Relaxed crystal structures

Be2GeSiN4 (I-42m), relaxed in r2SCAN:
{"group": "I-42m", "cell": {"a": 4.137, "c": 8.156}, "sites": [["Si", "2a", 0, 0, 0], ["Be", "4d", 0, 0.5, 0.25], ["Ge", "2b", 0, 0, 0.5], ["N", "8i", 0.2614, 0.2614, 0.3712]]}

BeAl2GeN4 (I-42m), relaxed in r2SCAN:
{"group": "I-42m", "cell": {"a": 4.284, "c": 8.593}, "sites": [["Be", "2a", 0, 0, 0], ["Al", "4d", 0, 0.5, 0.25], ["Ge", "2b", 0, 0, 0.5], ["N", "8i", 0.2563, 0.2563, 0.3785]]}

GeSi3C4 (I-42m), relaxed in r2SCAN:
{"group": "I-42m", "cell": {"a": 4.409, "c": 8.812}, "sites": [["Si", "2a", 0, 0, 0], ["Si", "4d", 0, 0.5, 0.25], ["Ge", "2b", 0, 0, 0.5], ["C", "8i", 0.2588, 0.2588, 0.3716]]}

BeGeB2N4 (I-42m), relaxed in r2SCAN:
{"group": "I-42m", "cell": {"a": 3.859, "c": 7.959}, "sites": [["Be", "2a", 0, 0, 0], ["B", "4d", 0, 0.5, 0.25], ["Ge", "2b", 0, 0, 0.5], ["N", "8i", 0.2622, 0.2622, 0.3594]]}

Be2ZrGeN4 (I-42m), relaxed in r2SCAN:
{"group": "I-42m", "cell": {"a": 4.538, "c": 7.925}, "sites": [["Zr", "2a", 0, 0, 0], ["Be", "4d", 0, 0.5, 0.25], ["Ge", "2b", 0, 0, 0.5], ["N", "8i", 0.23, 0.23, 0.3586]]}

Be2ThGeN4 (I-42m), relaxed in r2SCAN:
{"group": "I-42m", "cell": {"a": 4.958, "c": 7.095}, "sites": [["Th", "2a", 0, 0, 0], ["Be", "4d", 0, 0.5, 0.25], ["Ge", "2b", 0, 0, 0.5], ["N", "8i", 0.2083, 0.2083, 0.3386]]}
